Crystal record: Mg2YAs2 (P-3m1)

Mg2YAs2 was built from Mg2LaAs2 (P-3m1; itself a constructed crystal) by replacing La by Y.

How was it computed?
Our DFT code relaxed the cell in PBEsol, with our DFT code's soft PAW datasets, plane waves to 420 eV, Gaussian smearing of 0.1 eV. A copy was also relaxed with the hybrid HSE06 (our DFT code), the machine-learned potential PET-OMat-S and r2SCAN (VASP).

Computing times, on virtual CPUs of a shared AMD EPYC server
Method | k-points | One run
PBEsol (our DFT code) | 10×10×5 | 24 s on 1 CPU
r2SCAN+SOC (VASP) | 10×10×5 | not given
r2SCAN (VASP) | 10×10×5 | not given
MS-PBEl (VASP) | 10×10×5 | not given
M06-SX (VASP) | 10×10×6 | not given
HSE06 (our DFT code) | 8×8×4 | 57 s on 2 CPUs
PET-OMat-S | n/a | under 1 s on 1 CPU
One run is the wall time to compute the 5-atom cell from scratch, at fixed geometry with those k-points, plus any analysis of its bands, orbitals and charges, which differs between methods. M06-SX (VASP) takes its exact exchange from every second k-point along each axis.

HSE06 tends to make a metal's bands too wide and its moments too large, so a GGA is often nearer to measurement. The density of states is a broadened average over interpolated bands, and can be 20% or more from the value at the Fermi level itself.

What does the calculation predict?
Property | PBEsol | HSE06 | PET-OMat-S | r2SCAN
Formation energy (eV/atom) | −0.880 | −1.006 | −0.848 | −1.043
Volume per atom (Å³) | 21.82 | 22.18 | 22.65 | 22.19
Bulk modulus (GPa) | 69 | 70 | 65 | 71
Density of states at E_F (states/eV per atom) | 0.34 | 0.29 | n/a | 0.32
Shear modulus (GPa) | 39 | 41 | 32 | 43
Debye temperature from elasticity (K) | 353 | 362 | 322 | 370
Highest phonon at Γ (cm⁻¹) | 285 | 287 | 276 | 289

It has no band gap in PBEsol, and the states at the Fermi level are mainly Y d. It has none in M06-SX or HSE06 either.

What is known of its stability?
At 0 K, PBEsol finds no imaginary vibration at the zone centre.

Where are the atoms?
{"space_group": "P-3m1 (No. 164)", "abc_angstrom": [4.294, 4.294, 6.833], "angles": [90, 90, 120], "sites": [["Mg", "2d", 0.3333, 0.6667, 0.3595], ["As", "2d", 0.6667, 0.3333, 0.2424], ["Y", "1a", 0, 0, 0]]}